Relaxed structures: Fm-3m Cu(110) on P3121 Te(10-10)

3 cells of Cu(110) on 1 of Te(10-10), with [1-1-2] along [1-210]; the film is strained by +2.2% and −3.8% in the plane and +0.9% along its normal. The learned potential PET-MAD placed the film on the substrate, for up to three pairs of terminations. DFT then relaxed up to 6 Å on each side of the interface, with the rest of the substrate held and the rest of the film rigid, and the same atoms of each slab alone.

The slab of P3121 Te(10-10) alone (Te18), relaxed in r2SCAN+rVV10:
18
Lattice="4.4666 0 0 0 5.9503 0 0 0 34.56" pbc="T T F"
Te 2.749 5.838 6.536
Te 1.069 1.902 7.449
Te 2.817 3.876 8.561
Te 0.573 5.936 10.457
Te 3.282 1.983 11.47
Te 0.592 3.967 12.496
Te 2.826 0 14.312
Te 1.048 1.983 15.338
Te 2.826 3.967 16.364
Te 0.592 0 18.18
Te 3.282 1.983 19.206
Te 0.592 3.967 20.232
Te 2.826 0 22.048
Te 1.048 1.983 23.074
Te 2.807 3.977 24.093
Te 0.567 0.069 25.969
Te 3.271 2.05 27.031
Te 0.505 4.061 27.973

The strained slab of Fm-3m Cu(110) alone (Cu30), relaxed in r2SCAN+rVV10:
30
Lattice="4.4666 0 0 0 5.9503 0 0 0 25.6" pbc="T T F"
Cu 2.026 1.317 7.193
Cu 3.517 3.3 7.193
Cu 0.538 5.284 7.193
Cu 4.26 1.316 8.345
Cu 1.284 3.3 8.345
Cu 2.772 5.284 8.343
Cu 2.027 1.316 9.659
Cu 3.515 3.3 9.659
Cu 0.538 5.283 9.66
Cu 4.259 1.315 10.902
Cu 1.282 3.298 10.902
Cu 2.77 5.282 10.902
Cu 2.025 1.314 12.167
Cu 3.514 3.298 12.167
Cu 0.536 5.281 12.167
Cu 4.258 1.314 13.43
Cu 1.281 3.297 13.43
Cu 2.769 5.281 13.43
Cu 2.024 1.314 14.678
Cu 3.513 3.298 14.678
Cu 0.535 5.281 14.678
Cu 4.262 1.318 15.925
Cu 1.284 3.301 15.925
Cu 2.773 5.285 15.925
Cu 2.025 1.315 17.221
Cu 3.514 3.298 17.221
Cu 0.536 5.282 17.221
Cu 4.256 1.314 18.375
Cu 1.279 3.297 18.375
Cu 2.768 5.281 18.375
